Relaxed point defects in Ba3CaRu2O9 (P63/mmc)

Each is one defect in a periodic cell, named by the atoms that it adds and removes. Nearby atoms may have rearranged, and its site needn't be the most stable one. Unless it was free, the lattice is the bulk crystal's, which may come from another functional.

One interstitial Zn atom (Ba18Ca6O54Ru12Zn), relaxed in r2SCAN with the lattice free:
91
Lattice="-8.8747 -5.1351 -0.0799 8.8747 -5.1351 -0.0799 0 0.2226 14.7188" pbc="T T T"
Ca -2.949 -5.139 -0.064
Ca 2.949 -5.139 -0.064
Ca 0 -0.004 0.016
O -2.954 -7.121 1.043
O 2.955 -7.121 1.043
O 0 -1.969 1.114
Ba 0 -6.852 1.189
O -7.285 -4.377 1.337
O -4.526 -4.357 1.336
O 4.526 -4.357 1.336
O 7.285 -4.377 1.337
O -1.373 -4.347 1.33
O 1.374 -4.347 1.33
Ba -2.962 -1.747 1.372
Ba 2.963 -1.747 1.372
Ru -5.91 -3.484 2.263
Ru 0 -3.454 2.297
Ru 5.91 -3.484 2.263
O -1.636 -7.768 3.473
O 1.636 -7.768 3.473
O -1.366 -2.573 3.522
O 1.366 -2.573 3.522
Ba -2.958 -5.06 3.611
Ba 2.958 -5.06 3.611
O -4.588 -2.615 3.563
O 4.588 -2.615 3.563
Ba 0 -0.072 3.599
O -5.885 -4.914 3.727
O 0 -4.915 3.718
O 5.886 -4.914 3.727
Ru -3.001 -8.446 4.891
Ru 3.001 -8.446 4.891
Ru 0 -3.267 4.911
Ba 0 -7.077 5.342
O -2.982 -6.791 5.804
O 2.983 -6.791 5.804
O -1.61 -9.202 5.946
O 1.611 -9.202 5.946
O 0 -1.641 5.869
O -4.501 -4.019 6.023
O 4.501 -4.019 6.023
Ba -2.9 -1.623 5.953
Ba 2.901 -1.623 5.953
O -1.323 -4.1 6.112
O 1.323 -4.1 6.112
Ca -2.98 -5.028 7.295
Zn 0 -5.028 7.295
Ca 2.98 -5.028 7.295
Ca 0 0.107 7.375
O -1.323 -5.956 8.479
O 1.323 -5.956 8.479
Ba -2.9 -8.433 8.638
Ba 2.901 -8.433 8.638
O -4.501 -6.037 8.568
O 4.501 -6.037 8.568
O -1.61 -0.854 8.645
O 1.611 -0.854 8.645
O 0 -8.415 8.722
O -2.982 -3.265 8.787
O 2.983 -3.265 8.787
Ba 0 -2.979 9.249
Ru 0 -6.789 9.68
Ru -3.001 -1.61 9.699
Ru 3.001 -1.61 9.699
O -5.885 -5.142 10.864
O 0 -5.141 10.873
O 5.886 -5.142 10.864
Ba 0 -9.984 10.992
O -4.588 -7.441 11.028
O 4.588 -7.441 11.028
Ba -2.958 -4.996 10.98
Ba 2.958 -4.996 10.98
O -1.366 -7.482 11.068
O 1.366 -7.482 11.068
O -1.636 -2.288 11.118
O 1.636 -2.288 11.118
Ru -5.91 -6.572 12.328
Ru 0 -6.602 12.294
Ru 5.91 -6.572 12.328
Ba -2.962 -8.309 13.219
Ba 2.963 -8.309 13.219
O -7.285 -5.679 13.254
O -4.526 -5.699 13.255
O -1.373 -5.709 13.261
O 1.374 -5.709 13.261
O 4.526 -5.699 13.255
O 7.285 -5.679 13.254
Ba 0 -3.204 13.402
O 0 -8.087 13.477
O -2.954 -2.935 13.548
O 2.955 -2.935 13.548
